Relaxed structures from a DFT study of the C2/m CuAl(010) / 7.4 F atoms per nm² / C2/m CuAl(010) junction

They can include metastable forms and reference structures, such as a clean host or a free molecule. Learned potentials proposed many of the starting structures, and made any amorphous part.

The stack (Al49Cu49F5), relaxed in r2SCAN under constraints:
103
Lattice="6.8542 0 0 0.0055 9.823 0 0 0 34" pbc="T T F"
Cu 3.427 0 6.5
Cu 1.119 1.068 6.5
Al 5.524 1.531 6.5
Cu 3.307 2.533 6.5
Al 0.811 3.708 6.5
Al 3.43 4.912 6.5
Al 6.049 6.115 6.5
Cu 3.552 7.29 6.5
Al 1.336 8.292 6.5
Cu 5.74 8.755 6.5
Al 0 0 8.533
Al 2.619 1.204 8.533
Cu 0.123 2.378 8.533
Al 4.76 3.381 8.533
Cu 2.31 3.843 8.533
Cu 0.003 4.912 8.533
Cu 4.549 5.98 8.533
Al 2.099 6.442 8.533
Cu 6.737 7.445 8.533
Al 4.241 8.619 8.533
Al 0.845 3.679 10.544
Cu 3.421 0.008 10.573
Cu 1.119 1.077 10.573
Al 5.52 1.546 10.571
Cu 3.295 2.53 10.593
Al 3.446 4.908 10.59
Al 6.01 6.131 10.562
Cu 3.561 7.287 10.593
Al 1.337 8.298 10.572
Cu 5.727 8.747 10.566
Cu 0.044 4.918 12.477
Al 6.792 0.018 12.561
Al 2.577 1.205 12.635
Cu 0.134 2.398 12.63
Cu 2.285 3.815 12.611
Al 2.169 6.375 12.609
Cu 6.726 7.421 12.61
Al 4.223 8.661 12.597
Al 4.74 3.42 12.676
Cu 4.622 5.969 12.695
Al 1.416 8.294 14.349
Al 5.573 1.554 14.611
Cu 3.292 4.938 14.629
Cu 3.659 7.34 14.621
Cu 5.741 8.884 14.631
Cu 3.399 0.004 14.69
Cu 1.078 0.928 14.726
Cu 3.379 2.51 14.666
Al 1.031 3.514 14.743
Al 5.912 6.38 14.956
F 6.564 4.709 15.052
F 0.884 6.805 15.493
Al 4.769 3.081 16.713
Cu 2.481 3.741 16.716
F 5.644 6.135 16.725
Al 2.446 6.235 16.658
Al 4.208 8.575 16.75
Al 2.629 1.186 16.779
Cu 0.228 2.251 16.83
Al 6.752 9.654 16.755
F 1.151 8.418 17.223
F 0.905 6.144 17.815
Al 6.07 6.171 18.525
Al 1.15 3.595 18.746
Al 5.591 1.305 18.84
Al 3.533 4.884 18.76
Cu 3.642 7.269 18.848
Cu 1.183 1.036 18.875
Cu 3.431 2.466 18.88
Cu 5.679 3.745 18.876
Cu 5.697 8.678 18.9
Cu 3.466 9.8 18.853
Al 1.461 8.354 19.062
Cu 0.156 2.358 20.83
Cu 0.066 4.88 20.784
Cu 4.628 5.957 20.839
Cu 6.765 7.374 20.808
Al 2.609 1.169 20.892
Cu 2.358 3.804 20.873
Al 2.166 6.368 20.872
Al 4.236 8.59 20.907
Al 6.841 9.79 20.907
Al 4.788 3.355 21.089
Cu 1.135 1.023 22.915
Al 5.539 1.485 22.915
Cu 3.323 2.488 22.915
Al 0.827 3.663 22.915
Al 3.446 4.866 22.915
Al 6.065 6.07 22.915
Cu 3.568 7.245 22.915
Al 1.352 8.247 22.915
Cu 5.756 8.709 22.915
Cu 3.448 9.778 22.915
Al 2.635 1.158 24.948
Cu 0.138 2.333 24.948
Al 4.776 3.336 24.948
Cu 2.326 3.798 24.948
Cu 0.018 4.866 24.948
Cu 4.565 5.935 24.948
Al 2.115 6.397 24.948
Cu 6.753 7.399 24.948
Al 4.256 8.574 24.948
Al 0.021 9.778 24.948

The stack (Al49Cu49F5), relaxed in r2SCAN under constraints:
103
Lattice="6.8542 0 0 0.0055 9.823 0 0 0 34" pbc="T T F"
Cu 3.427 0 6.5
Cu 1.119 1.068 6.5
Al 5.524 1.531 6.5
Cu 3.307 2.533 6.5
Al 0.811 3.708 6.5
Al 3.43 4.912 6.5
Al 6.049 6.115 6.5
Cu 3.552 7.29 6.5
Al 1.336 8.292 6.5
Cu 5.74 8.755 6.5
Al 0 0 8.533
Al 2.619 1.204 8.533
Cu 0.123 2.378 8.533
Al 4.76 3.381 8.533
Cu 2.31 3.843 8.533
Cu 0.003 4.912 8.533
Cu 4.549 5.98 8.533
Al 2.099 6.442 8.533
Cu 6.737 7.445 8.533
Al 4.241 8.619 8.533
Al 0.848 3.674 10.54
Cu 3.427 0.01 10.569
Cu 1.121 1.075 10.571
Al 5.523 1.545 10.575
Cu 3.3 2.532 10.589
Al 3.449 4.91 10.587
Al 6.019 6.139 10.56
Cu 3.567 7.291 10.592
Al 1.345 8.297 10.574
Cu 5.736 8.745 10.57
Cu 0.055 4.918 12.465
Al 6.813 0.014 12.561
Al 2.583 1.206 12.63
Cu 0.132 2.396 12.624
Cu 2.285 3.81 12.601
Al 2.188 6.379 12.617
Cu 6.754 7.415 12.638
Al 4.241 8.682 12.593
Al 4.741 3.423 12.667
Cu 4.643 5.981 12.669
Al 1.435 8.273 14.401
Al 5.568 1.568 14.617
Cu 3.357 4.91 14.578
Cu 3.72 7.347 14.594
Cu 5.772 8.886 14.636
Cu 3.403 0.011 14.693
Cu 1.069 0.929 14.711
Cu 3.362 2.505 14.673
Al 1.028 3.51 14.731
F 6.59 4.739 14.99
Al 5.979 6.418 15.002
F 0.99 6.761 15.605
Al 2.678 6.225 16.548
Al 4.721 3.1 16.726
Cu 2.426 3.78 16.73
Al 2.591 1.208 16.787
Cu 0.189 2.273 16.817
F 5.709 6.082 16.75
Al 4.195 8.611 16.762
Al 6.689 9.704 16.766
F 1.162 8.547 17.122
F 0.797 6.472 18.109
Al 5.926 6.192 18.577
Al 1.064 3.583 18.756
Al 3.41 4.903 18.795
Cu 1.112 1.01 18.884
Al 5.523 1.335 18.87
Cu 3.362 2.474 18.886
Cu 5.593 3.778 18.908
Cu 3.615 7.287 18.851
Al 1.331 8.156 18.931
Cu 5.648 8.729 18.92
Cu 3.371 9.786 18.878
Cu 6.852 4.884 20.814
Al 2.553 1.185 20.908
Cu 0.099 2.356 20.855
Cu 2.29 3.813 20.89
Cu 4.558 5.95 20.863
Al 2.102 6.385 20.946
Cu 6.682 7.386 20.891
Al 4.186 8.602 20.926
Al 6.822 9.777 20.906
Al 4.721 3.346 21.112
Cu 1.079 1.028 22.942
Al 5.483 1.49 22.942
Cu 3.267 2.492 22.942
Al 0.77 3.667 22.942
Al 3.389 4.871 22.942
Al 6.008 6.075 22.942
Cu 3.512 7.249 22.942
Al 1.295 8.252 22.942
Cu 5.7 8.714 22.942
Cu 3.392 9.782 22.942
Al 2.578 1.163 24.974
Cu 0.082 2.338 24.974
Al 4.72 3.34 24.974
Cu 2.27 3.802 24.974
Cu 6.816 4.871 24.974
Cu 4.509 5.939 24.974
Al 2.059 6.401 24.974
Cu 6.697 7.404 24.974
Al 4.2 8.579 24.974
Al 6.819 9.782 24.974

The stack (Al49Cu49F5), relaxed in r2SCAN under constraints:
103
Lattice="6.8542 0 0 0.0055 9.823 0 0 0 34" pbc="T T F"
Cu 3.427 0 6.5
Cu 1.119 1.068 6.5
Al 5.524 1.531 6.5
Cu 3.307 2.533 6.5
Al 0.811 3.708 6.5
Al 3.43 4.912 6.5
Al 6.049 6.115 6.5
Cu 3.552 7.29 6.5
Al 1.336 8.292 6.5
Cu 5.74 8.755 6.5
Al 0 0 8.533
Al 2.619 1.204 8.533
Cu 0.123 2.378 8.533
Al 4.76 3.381 8.533
Cu 2.31 3.843 8.533
Cu 0.003 4.912 8.533
Cu 4.549 5.98 8.533
Al 2.099 6.442 8.533
Cu 6.737 7.445 8.533
Al 4.241 8.619 8.533
Al 0.843 3.672 10.543
Cu 3.432 0.012 10.568
Cu 1.122 1.062 10.579
Al 5.529 1.539 10.592
Cu 3.3 2.535 10.584
Al 3.436 4.917 10.587
Al 6.017 6.137 10.554
Cu 3.577 7.297 10.599
Al 1.347 8.286 10.571
Cu 5.749 8.757 10.572
Cu 0.055 4.93 12.47
Al 2.607 1.229 12.625
Cu 0.134 2.388 12.624
Cu 2.277 3.826 12.606
Cu 4.625 5.971 12.649
Al 2.176 6.434 12.639
Cu 6.735 7.423 12.628
Al 4.266 8.696 12.59
Al 0.037 9.808 12.608
Al 4.737 3.414 12.658
Al 5.581 1.536 14.62
Cu 3.279 4.93 14.558
Cu 3.72 7.357 14.594
Cu 5.755 8.887 14.625
Cu 3.4 0.015 14.665
Cu 1.104 0.987 14.689
Cu 3.378 2.511 14.692
Al 1.406 8.169 14.725
Al 1.028 3.523 14.753
Al 5.923 6.277 14.88
F 6.421 4.548 15.032
F 0.76 6.563 15.388
F 1.268 8.456 16.616
F 5.605 5.985 16.746
Al 3.486 6.089 16.669
Al 2.595 1.188 16.805
Cu 0.224 2.236 16.846
Al 4.737 2.991 16.777
Cu 2.48 3.785 16.76
Al 4.262 8.688 16.755
Al 6.767 9.661 16.785
F 0.811 6.541 18.008
Al 6.031 6.131 18.637
Al 1.119 3.477 18.791
Cu 1.102 0.814 18.867
Cu 3.398 2.407 18.922
Cu 5.651 3.729 18.927
Al 3.432 4.835 18.933
Cu 3.732 7.248 18.89
Al 1.413 8.048 18.948
Cu 5.779 8.706 18.914
Cu 3.41 9.717 18.877
Al 5.548 1.294 18.953
Cu 0.064 4.819 20.834
Al 2.595 1.115 20.922
Cu 0.161 2.283 20.877
Cu 2.335 3.736 20.945
Cu 4.631 5.898 20.919
Cu 6.752 7.322 20.921
Al 4.275 8.562 20.947
Al 2.167 6.333 20.989
Al 0.029 9.71 20.969
Al 4.779 3.282 21.138
Cu 1.143 0.966 22.976
Al 5.547 1.428 22.976
Cu 3.33 2.43 22.976
Al 0.834 3.605 22.976
Al 3.453 4.809 22.976
Al 6.072 6.012 22.976
Cu 3.575 7.187 22.976
Al 1.359 8.19 22.976
Cu 5.763 8.652 22.976
Cu 3.456 9.72 22.976
Al 2.642 1.101 25.009
Cu 0.146 2.276 25.009
Al 4.783 3.278 25.009
Cu 2.333 3.74 25.009
Cu 0.026 4.809 25.009
Cu 4.572 5.877 25.009
Al 2.122 6.339 25.009
Cu 6.76 7.342 25.009
Al 4.264 8.517 25.009
Al 0.029 9.72 25.009

The stack (Al49Cu49F5), relaxed in r2SCAN under constraints:
103
Lattice="6.8542 0 0 0.0055 9.823 0 0 0 34" pbc="T T F"
Cu 3.427 0 6.5
Cu 1.119 1.068 6.5
Al 5.524 1.531 6.5
Cu 3.307 2.533 6.5
Al 0.811 3.708 6.5
Al 3.43 4.912 6.5
Al 6.049 6.115 6.5
Cu 3.552 7.29 6.5
Al 1.336 8.292 6.5
Cu 5.74 8.755 6.5
Al 0 0 8.533
Al 2.619 1.204 8.533
Cu 0.123 2.378 8.533
Al 4.76 3.381 8.533
Cu 2.31 3.843 8.533
Cu 0.003 4.912 8.533
Cu 4.549 5.98 8.533
Al 2.099 6.442 8.533
Cu 6.737 7.445 8.533
Al 4.241 8.619 8.533
Al 6.035 6.158 10.543
Cu 3.414 0.008 10.559
Cu 1.109 1.065 10.566
Al 5.515 1.538 10.567
Cu 3.291 2.534 10.594
Al 0.856 3.658 10.562
Al 3.417 4.914 10.593
Cu 3.554 7.296 10.586
Al 1.336 8.285 10.587
Cu 5.735 8.748 10.571
Cu 0.021 4.915 12.444
Al 6.813 0.013 12.571
Al 2.571 1.191 12.614
Cu 0.123 2.401 12.626
Al 4.716 3.411 12.612
Cu 4.625 6.012 12.556
Al 4.238 8.712 12.58
Cu 2.245 3.811 12.697
Al 2.167 6.378 12.676
Cu 6.762 7.413 12.676
Cu 3.617 4.878 14.529
Cu 3.668 7.352 14.513
Al 1.382 8.314 14.521
Al 5.523 1.608 14.555
Cu 3.272 2.485 14.645
Cu 5.768 8.825 14.633
Cu 3.383 0.013 14.709
Cu 1.018 0.993 14.686
F 6.753 4.829 14.767
Al 5.734 6.29 14.901
Al 1.163 3.597 15.143
F 1.363 7.256 16.005
F 1.523 4.866 16.447
Al 4.366 3.573 16.606
Al 2.794 6.157 16.554
F 5.962 6.073 16.666
Al 4.289 8.442 16.718
Cu 4.503 1.087 16.755
Al 2.18 1.419 16.787
Al 6.72 9.644 16.774
Cu 6.662 2.275 16.867
F 0.85 6.577 18.201
Al 5.98 6.132 18.515
Al 1.075 3.324 18.738
Cu 0.992 0.717 18.834
Cu 3.348 2.414 18.811
Cu 5.617 3.726 18.768
Cu 3.67 7.204 18.791
Cu 3.348 9.696 18.755
Al 3.44 4.832 18.899
Cu 5.724 8.647 18.89
Al 5.459 1.27 19.063
Al 1.386 8.108 19.091
Cu 0.008 4.768 20.781
Cu 4.615 5.893 20.847
Al 2.553 1.085 20.853
Cu 0.112 2.243 20.878
Cu 2.276 3.695 20.889
Cu 6.728 7.287 20.943
Al 4.202 8.524 20.885
Al 4.725 3.264 21.039
Al 2.132 6.266 20.995
Al 6.812 9.669 20.959
Cu 1.096 0.932 22.937
Al 5.5 1.395 22.937
Cu 3.284 2.397 22.937
Al 0.788 3.572 22.937
Al 3.407 4.776 22.937
Al 6.026 5.979 22.937
Cu 3.529 7.154 22.937
Al 1.313 8.157 22.937
Cu 5.717 8.619 22.937
Cu 3.409 9.687 22.937
Al 2.596 1.068 24.97
Cu 0.099 2.242 24.97
Al 4.737 3.245 24.97
Cu 2.287 3.707 24.97
Cu 6.834 4.776 24.97
Cu 4.526 5.844 24.97
Al 2.076 6.306 24.97
Cu 6.714 7.309 24.97
Al 4.217 8.483 24.97
Al 6.836 9.687 24.97

The stack (Al48Cu48F5), relaxed in r2SCAN under constraints:
101
Lattice="6.8542 0 0 0.0055 9.823 0 0 0 34" pbc="T T F"
Cu 3.427 0 6.5
Cu 1.119 1.068 6.5
Al 5.524 1.531 6.5
Cu 3.307 2.533 6.5
Al 0.811 3.708 6.5
Al 3.43 4.912 6.5
Al 6.049 6.115 6.5
Cu 3.552 7.29 6.5
Al 1.336 8.292 6.5
Cu 5.74 8.755 6.5
Al 0 0 8.533
Al 2.619 1.204 8.533
Cu 0.123 2.378 8.533
Al 4.76 3.381 8.533
Cu 2.31 3.843 8.533
Cu 0.003 4.912 8.533
Cu 4.549 5.98 8.533
Al 2.099 6.442 8.533
Cu 6.737 7.445 8.533
Al 4.241 8.619 8.533
Cu 1.108 1.076 10.557
Al 5.515 1.55 10.581
Cu 3.292 2.529 10.598
Al 0.837 3.666 10.56
Al 3.43 4.909 10.598
Al 6.007 6.157 10.558
Cu 3.566 7.287 10.582
Al 1.343 8.281 10.606
Cu 5.743 8.755 10.555
Cu 3.432 9.816 10.553
Cu 6.84 4.914 12.456
Al 6.83 0.018 12.551
Al 2.571 1.118 12.569
Cu 2.246 3.84 12.619
Cu 4.601 5.993 12.641
Cu 6.747 7.416 12.645
Al 4.276 8.635 12.589
Cu 0.109 2.426 12.694
Al 4.697 3.416 12.695
Al 2.149 6.382 12.704
Cu 3.191 2.44 14.54
Al 1.382 8.387 14.465
Cu 3.478 0.011 14.639
Cu 1.063 1.01 14.631
Al 5.515 1.535 14.641
Cu 3.432 4.901 14.621
Cu 3.574 7.361 14.613
Cu 5.832 8.829 14.651
F 0.028 4.948 14.854
Al 1.144 3.551 14.959
Al 5.739 6.339 14.959
F 5.6 2.718 16.076
Al 4.011 3.499 16.628
Al 2.48 1.065 16.691
F 0.929 3.851 16.743
F 6.036 6.03 16.745
Al 2.991 6.279 16.662
Al 4.436 8.713 16.706
Cu 0.031 9.769 16.69
F 1.378 7.06 17.107
Al 1.021 3.383 18.505
Al 5.896 6.119 18.554
Cu 1.087 0.851 18.737
Cu 3.302 2.402 18.734
Al 1.393 8.147 18.658
Al 5.51 1.279 18.84
Cu 3.719 7.267 18.838
Cu 5.845 8.687 18.762
Cu 3.421 9.707 18.763
Cu 5.517 3.719 18.901
Al 3.37 4.866 18.861
Cu 0.067 4.827 20.635
Cu 0.111 2.29 20.746
Cu 6.751 7.305 20.699
Al 2.583 1.101 20.792
Cu 2.277 3.705 20.793
Cu 4.602 5.873 20.825
Al 2.146 6.376 20.816
Al 4.303 8.578 20.823
Al 0.051 9.7 20.842
Al 4.732 3.277 21.071
Cu 1.113 0.954 22.844
Al 5.517 1.416 22.844
Cu 3.301 2.418 22.844
Al 0.804 3.593 22.844
Al 3.423 4.797 22.844
Al 6.042 6 22.844
Cu 3.546 7.175 22.844
Al 1.33 8.178 22.844
Cu 5.734 8.64 22.844
Cu 3.426 9.708 22.844
Al 2.613 1.089 24.876
Cu 0.116 2.264 24.876
Al 4.754 3.266 24.876
Cu 2.304 3.728 24.876
Cu 6.85 4.797 24.876
Cu 4.543 5.865 24.876
Al 2.093 6.327 24.876
Cu 6.731 7.33 24.876
Al 4.234 8.505 24.876
Al 6.853 9.708 24.876

The stack (Al48Cu48F5), relaxed in r2SCAN under constraints:
101
Lattice="6.8542 0 0 0.0055 9.823 0 0 0 34" pbc="T T F"
Cu 3.427 0 6.5
Cu 1.119 1.068 6.5
Al 5.524 1.531 6.5
Cu 3.307 2.533 6.5
Al 0.811 3.708 6.5
Al 3.43 4.912 6.5
Al 6.049 6.115 6.5
Cu 3.552 7.29 6.5
Al 1.336 8.292 6.5
Cu 5.74 8.755 6.5
Al 0 0 8.533
Al 2.619 1.204 8.533
Cu 0.123 2.378 8.533
Al 4.76 3.381 8.533
Cu 2.31 3.843 8.533
Cu 0.003 4.912 8.533
Cu 4.549 5.98 8.533
Al 2.099 6.442 8.533
Cu 6.737 7.445 8.533
Al 4.241 8.619 8.533
Al 5.533 1.529 10.545
Al 3.446 4.896 10.524
Al 1.322 8.333 10.543
Cu 1.144 1.078 10.601
Cu 3.301 2.519 10.607
Al 0.848 3.7 10.562
Al 6.066 6.149 10.568
Cu 3.541 7.306 10.571
Cu 5.708 8.737 10.602
Cu 3.446 9.82 10.617
Al 2.063 6.417 12.449
Cu 6.825 4.888 12.53
Cu 4.513 5.94 12.507
Al 6.778 0.023 12.573
Cu 0.162 2.417 12.63
Al 4.767 3.375 12.567
Al 2.633 1.179 12.669
Cu 2.31 3.914 12.661
Cu 6.641 7.375 12.78
Al 4.196 8.494 12.763
Al 1.558 8.422 14.245
Cu 1.086 0.977 14.646
Al 5.529 1.59 14.58
Cu 3.315 2.658 14.617
Al 3.623 5.097 14.628
Cu 5.88 8.87 14.698
Cu 3.477 0.025 14.755
Al 1.003 3.375 14.83
F 0.768 5.075 15.299
Al 6.575 6.546 15.258
F 5.196 5.431 15.442
F 3.033 6.371 15.781
Al 3.141 8.1 16.616
Cu 4.918 0.13 16.727
Cu 2.395 1.461 16.73
Al 4.459 2.784 16.736
Al 0.539 9.379 16.697
Cu 6.809 2.061 16.77
F 6.725 6.396 17.052
F 1.967 4.875 17.662
Al 1.139 3.469 18.5
Cu 5.638 3.749 18.633
Al 5.936 6.173 18.645
Al 3.477 4.954 18.686
Cu 1.193 0.952 18.812
Cu 5.877 8.715 18.767
Cu 3.504 9.795 18.752
Al 5.573 1.319 18.927
Cu 3.392 2.473 18.93
Cu 3.745 7.313 18.889
Al 1.513 8.254 18.955
Cu 0.045 4.846 20.635
Cu 6.797 7.357 20.746
Al 2.665 1.124 20.841
Cu 0.204 2.349 20.798
Cu 2.345 3.812 20.781
Al 2.18 6.363 20.844
Al 4.35 8.64 20.84
Cu 4.626 5.957 20.886
Al 0.095 9.769 20.859
Al 4.8 3.327 20.957
Cu 1.184 1.02 22.863
Al 5.588 1.482 22.863
Cu 3.372 2.485 22.863
Al 0.876 3.66 22.863
Al 3.495 4.863 22.863
Al 6.114 6.067 22.863
Cu 3.617 7.242 22.863
Al 1.401 8.244 22.863
Cu 5.805 8.706 22.863
Cu 3.497 9.775 22.863
Al 2.684 1.155 24.896
Cu 0.187 2.33 24.896
Al 4.825 3.333 24.896
Cu 2.375 3.795 24.896
Cu 0.068 4.863 24.896
Cu 4.614 5.932 24.896
Al 2.164 6.394 24.896
Cu 6.802 7.396 24.896
Al 4.305 8.571 24.896
Al 0.07 9.775 24.896

The stack (Al49Cu49F5), relaxed in r2SCAN under constraints:
103
Lattice="6.8542 0 0 0.0055 9.823 0 0 0 34" pbc="T T F"
Cu 3.427 0 6.5
Cu 1.119 1.068 6.5
Al 5.524 1.531 6.5
Cu 3.307 2.533 6.5
Al 0.811 3.708 6.5
Al 3.43 4.912 6.5
Al 6.049 6.115 6.5
Cu 3.552 7.29 6.5
Al 1.336 8.292 6.5
Cu 5.74 8.755 6.5
Al 0 0 8.533
Al 2.619 1.204 8.533
Cu 0.123 2.378 8.533
Al 4.76 3.381 8.533
Cu 2.31 3.843 8.533
Cu 0.003 4.912 8.533
Cu 4.549 5.98 8.533
Al 2.099 6.442 8.533
Cu 6.737 7.445 8.533
Al 4.241 8.619 8.533
Cu 5.721 8.731 10.547
Cu 3.427 0.001 10.578
Cu 1.122 1.113 10.557
Al 5.515 1.567 10.561
Cu 3.288 2.527 10.61
Al 0.813 3.722 10.576
Al 3.439 4.901 10.577
Al 6.042 6.101 10.562
Cu 3.561 7.284 10.585
Al 1.341 8.305 10.598
Al 6.763 0.057 12.487
Al 2.568 1.146 12.619
Cu 2.274 3.833 12.615
Cu 6.846 4.918 12.599
Cu 4.575 5.97 12.606
Cu 6.723 7.434 12.596
Al 4.265 8.625 12.622
Cu 0.113 2.427 12.696
Al 4.718 3.431 12.732
Al 2.135 6.326 12.659
Al 1.532 8.501 14.044
Al 5.472 1.46 14.542
Cu 3.252 2.489 14.63
Cu 5.849 8.885 14.618
Cu 3.475 0.017 14.731
Cu 1.088 0.972 14.662
Cu 3.445 4.916 14.659
Al 5.76 6.346 14.719
Cu 3.552 7.35 14.674
Al 1.067 3.544 14.76
F 0.497 6.157 15.49
F 6.417 4.026 15.624
F 5.595 1.954 16.331
Al 1.9 6.339 16.588
Cu 2.61 3.835 16.731
F 1.363 8.075 16.713
Al 0.251 9.522 16.745
Al 2.516 1.302 16.769
Al 5.022 3.636 16.752
Cu 4.226 6.056 16.771
Al 4.478 8.592 16.759
F 0.663 6.156 17.894
Al 1.012 3.39 18.611
Al 5.942 6.269 18.725
Cu 3.504 0.021 18.796
Cu 1.073 0.882 18.827
Cu 3.367 2.52 18.857
Al 3.339 4.964 18.864
Cu 3.686 7.358 18.877
Cu 5.89 8.846 18.884
Al 5.517 1.441 19.097
Cu 5.592 3.867 19.051
Al 1.584 8.431 19.471
Al 2.57 1.18 20.897
Cu 0.145 2.39 20.914
Cu 2.267 3.804 20.886
Cu 0.016 4.902 20.901
Cu 4.59 5.939 20.908
Cu 6.718 7.412 20.92
Al 4.275 8.619 20.93
Al 6.801 0.017 21.045
Al 2.123 6.339 21.025
Al 4.713 3.36 21.186
Cu 1.104 1.044 22.993
Al 5.508 1.506 22.993
Cu 3.292 2.509 22.993
Al 0.795 3.684 22.993
Al 3.414 4.887 22.993
Al 6.033 6.091 22.993
Cu 3.537 7.266 22.993
Al 1.32 8.268 22.993
Cu 5.725 8.73 22.993
Cu 3.417 9.799 22.993
Al 2.603 1.179 25.026
Cu 0.107 2.354 25.026
Al 4.745 3.357 25.026
Cu 2.295 3.819 25.026
Cu 6.841 4.887 25.026
Cu 4.534 5.956 25.026
Al 2.084 6.418 25.026
Cu 6.721 7.42 25.026
Al 4.225 8.595 25.026
Al 6.844 9.799 25.026

The stack (Al53Cu53F5), relaxed in r2SCAN under constraints:
111
Lattice="6.8542 0 0 0.0055 9.823 0 0 0 34" pbc="T T F"
Cu 3.427 0 6.5
Cu 1.119 1.068 6.5
Al 5.524 1.531 6.5
Cu 3.307 2.533 6.5
Al 0.811 3.708 6.5
Al 3.43 4.912 6.5
Al 6.049 6.115 6.5
Cu 3.552 7.29 6.5
Al 1.336 8.292 6.5
Cu 5.74 8.755 6.5
Al 0 0 8.533
Al 2.619 1.204 8.533
Cu 0.123 2.378 8.533
Al 4.76 3.381 8.533
Cu 2.31 3.843 8.533
Cu 0.003 4.912 8.533
Cu 4.549 5.98 8.533
Al 2.099 6.442 8.533
Cu 6.737 7.445 8.533
Al 4.241 8.619 8.533
Al 5.514 1.521 10.544
Al 0.847 3.701 10.544
Cu 1.125 1.071 10.559
Cu 3.292 2.535 10.589
Al 3.432 4.919 10.595
Al 6.012 6.145 10.586
Cu 3.566 7.294 10.587
Al 1.335 8.289 10.576
Cu 5.734 8.735 10.573
Cu 3.436 9.812 10.563
Al 6.833 0.005 12.545
Cu 0.031 4.922 12.502
Al 2.611 1.125 12.587
Cu 0.15 2.419 12.581
Al 4.749 3.385 12.58
Al 2.12 6.448 12.595
Al 4.247 8.646 12.63
Cu 2.314 3.902 12.654
Cu 4.556 5.946 12.739
Cu 6.713 7.389 12.702
Al 1.384 8.364 14.448
Al 5.523 1.563 14.459
Cu 3.297 2.496 14.51
Cu 1.07 1.088 14.609
Cu 5.81 8.896 14.625
Cu 3.444 0.019 14.735
Al 0.907 3.584 14.7
Cu 3.618 7.313 14.672
Al 3.408 4.9 15.001
Al 5.911 6.456 15.037
F 6.334 4.653 15.107
F 1.745 4.845 15.765
Al 2.319 1.625 16.605
Cu 4.673 1.07 16.722
F 4.171 4.734 16.663
Cu 4.648 8.483 16.726
Al 0.207 9.724 16.69
F 6.287 6.291 16.819
Al 2.366 7.602 16.798
F 6.706 3.662 17.563
Al 3.754 4.878 18.445
Al 5.845 2.287 18.477
Al 6.164 6.943 18.539
Cu 3.47 2.426 18.613
Al 1.329 3.663 18.653
Al 3.382 9.795 18.694
Cu 1.218 1.165 18.8
Cu 3.735 7.38 18.789
Cu 1.256 8.483 18.768
Cu 5.818 9.47 18.756
Cu 1.619 6.062 18.875
Cu 4.735 3.557 20.533
Cu 4.862 1.041 20.703
Cu 0.195 2.545 20.698
Al 0.026 5.142 20.686
Cu 4.633 6.048 20.655
Cu 2.458 4.643 20.814
Al 2.184 7.383 20.82
Al 4.777 8.465 20.804
Al 0.476 9.696 20.783
Al 2.625 2.021 20.909
Al 5.537 2.364 22.737
Al 3.414 0.169 22.803
Cu 1.167 1.196 22.796
Al 1.284 3.588 22.793
Al 3.957 4.741 22.751
Cu 1.447 5.967 22.781
Al 6.08 6.936 22.775
Cu 3.635 7.388 22.817
Cu 1.316 8.493 22.822
Cu 5.866 9.55 22.81
Cu 4.863 1.034 24.826
Al 2.647 2.037 24.826
Cu 0.197 2.499 24.826
Cu 4.744 3.568 24.826
Cu 2.436 4.636 24.826
Al 6.84 5.098 24.826
Cu 4.624 6.101 24.826
Al 2.127 7.275 24.826
Al 4.746 8.479 24.826
Al 0.511 9.683 24.826
Al 3.41 0.187 26.859
Cu 1.194 1.189 26.859
Al 5.552 2.364 26.859
Al 1.317 3.568 26.859
Al 3.936 4.771 26.859
Cu 1.439 5.946 26.859
Al 6.077 6.949 26.859
Cu 3.627 7.411 26.859
Cu 1.319 8.479 26.859
Cu 5.866 9.547 26.859
